Relaxed structures: Fm-3m NaF(100) on Pa-3 MgSe2(100)

4 cells of NaF(100) on 1 of MgSe2(100), with [01-1] along [010]; the film is strained by +0.2% and +0.2% in the plane and +0.2% along its normal. The learned potential PET-MAD placed the film on the substrate, for up to three pairs of terminations. DFT then relaxed up to 6 Å on each side of the interface, with the rest of the substrate held and the rest of the film rigid, and the same atoms of each slab alone.

The interface (32 F, 12 Mg, 32 Na and 24 Se atoms), relaxed in r2SCAN+rVV10:
100
Lattice="6.4411 0 0 0 6.4411 0 0 0 50.4" pbc="T T F"
Se 5.731 0.814 6.935
Se 3.928 4.031 6.931
Mg 3.337 0.027 7.861
Mg 6.322 3.251 7.861
Se 2.534 2.607 8.252
Se 0.686 5.831 8.255
Se 5.732 2.509 10.286
Se 3.929 5.727 10.287
Mg 3.185 3.2 10.878
Mg 0.034 6.424 10.881
Se 2.534 0.686 11.606
Se 0.686 3.907 11.606
Se 5.755 0.686 13.454
Se 3.907 3.907 13.454
Mg 3.22 0 14.14
Mg 0 3.22 14.14
Se 2.534 2.534 14.826
Se 0.686 5.755 14.826
Se 5.755 2.534 16.675
Se 3.907 5.755 16.675
Mg 0 0 17.361
Mg 3.22 3.22 17.361
Se 2.534 0.686 18.047
Se 0.686 3.907 18.047
Se 5.753 0.719 19.871
Se 3.918 3.933 19.875
Mg 3.256 0.013 20.596
Mg 6.415 3.233 20.601
Se 2.523 2.541 21.2
Se 0.712 5.77 21.196
Se 5.758 2.638 23.214
Se 3.909 5.852 23.209
Mg 0.115 0.057 23.632
Mg 3.114 3.27 23.632
Se 2.531 0.818 24.571
Se 0.712 4.045 24.558
Na 3.328 0.004 27.411
F 1.692 1.629 27.439
F 4.943 1.601 27.412
Na 0.084 3.227 27.425
F 1.723 4.839 27.432
F 4.915 4.832 27.429
Na 3.321 3.2 27.488
Na 0.107 6.425 27.489
F 0.107 0.011 29.748
F 3.325 0.025 29.728
Na 1.705 1.634 29.739
Na 4.933 1.627 29.719
F 0.102 3.239 29.726
F 3.327 3.232 29.746
Na 1.719 4.851 29.724
Na 4.93 4.854 29.733
Na 0.106 0.033 32.026
Na 3.329 0.034 32.016
F 1.717 1.642 32.029
F 4.94 1.645 32.026
Na 0.106 3.254 32.019
Na 3.33 3.251 32.027
F 1.724 4.861 32.026
F 4.941 4.866 32.029
F 0.116 0.046 34.313
F 3.336 0.046 34.313
Na 1.726 1.656 34.313
Na 4.946 1.656 34.313
F 0.116 3.266 34.313
F 3.336 3.266 34.313
Na 1.726 4.877 34.313
Na 4.946 4.877 34.313
Na 0.116 0.046 36.59
Na 3.336 0.046 36.59
F 1.726 1.656 36.59
F 4.946 1.656 36.59
Na 0.116 3.266 36.59
Na 3.336 3.266 36.59
F 1.726 4.877 36.59
F 4.946 4.877 36.59
F 0.116 0.046 38.867
F 3.336 0.046 38.867
Na 1.726 1.656 38.867
Na 4.946 1.656 38.867
F 0.116 3.266 38.867
F 3.336 3.266 38.867
Na 1.726 4.877 38.867
Na 4.946 4.877 38.867
Na 0.121 0.049 41.16
Na 3.342 0.049 41.16
F 1.733 1.66 41.155
F 4.954 1.66 41.155
Na 0.121 3.269 41.16
Na 3.342 3.269 41.16
F 1.733 4.88 41.155
F 4.954 4.88 41.155
Na 1.727 1.653 43.434
Na 4.947 1.653 43.434
Na 1.727 4.874 43.434
Na 4.947 4.874 43.434
F 0.118 0.044 43.469
F 3.338 0.044 43.469
F 0.118 3.264 43.469
F 3.338 3.264 43.469

The strained slab of Fm-3m NaF(100) alone (32 F and 32 Na atoms), relaxed in r2SCAN+rVV10:
64
Lattice="6.4411 0 0 0 6.4411 0 0 0 30.24" pbc="T T F"
Na 0.115 0.038 7.13
Na 3.334 0.038 7.126
F 1.726 1.648 7.112
F 4.946 1.649 7.111
Na 0.115 3.259 7.127
Na 3.335 3.259 7.13
F 1.725 4.869 7.111
F 4.946 4.87 7.112
F 0.114 0.041 9.411
F 3.334 0.042 9.411
Na 1.723 1.652 9.407
Na 4.945 1.652 9.406
F 0.114 3.262 9.41
F 3.335 3.263 9.412
Na 1.724 4.872 9.406
Na 4.944 4.872 9.409
Na 0.114 0.043 11.7
Na 3.334 0.043 11.7
F 1.725 1.654 11.699
F 4.946 1.654 11.699
Na 0.114 3.264 11.699
Na 3.335 3.263 11.701
F 1.725 4.874 11.699
F 4.946 4.874 11.701
F 0.116 0.046 13.988
F 3.336 0.046 13.988
Na 1.726 1.656 13.988
Na 4.946 1.656 13.988
F 0.116 3.266 13.988
F 3.336 3.266 13.988
Na 1.726 4.877 13.988
Na 4.946 4.877 13.988
Na 0.116 0.046 16.265
Na 3.336 0.046 16.265
F 1.726 1.656 16.265
F 4.946 1.656 16.265
Na 0.116 3.266 16.265
Na 3.336 3.266 16.265
F 1.726 4.877 16.265
F 4.946 4.877 16.265
F 0.116 0.046 18.542
F 3.336 0.046 18.542
Na 1.726 1.656 18.542
Na 4.946 1.656 18.542
F 0.116 3.266 18.542
F 3.336 3.266 18.542
Na 1.726 4.877 18.542
Na 4.946 4.877 18.542
Na 0.121 0.049 20.835
Na 3.342 0.049 20.835
F 1.733 1.66 20.83
F 4.954 1.66 20.83
Na 0.121 3.269 20.835
Na 3.342 3.269 20.835
F 1.733 4.88 20.83
F 4.954 4.88 20.83
F 0.118 0.044 23.144
F 3.338 0.044 23.144
Na 1.727 1.653 23.109
Na 4.947 1.653 23.109
F 0.118 3.264 23.144
F 3.338 3.264 23.144
Na 1.727 4.874 23.109
Na 4.947 4.874 23.109
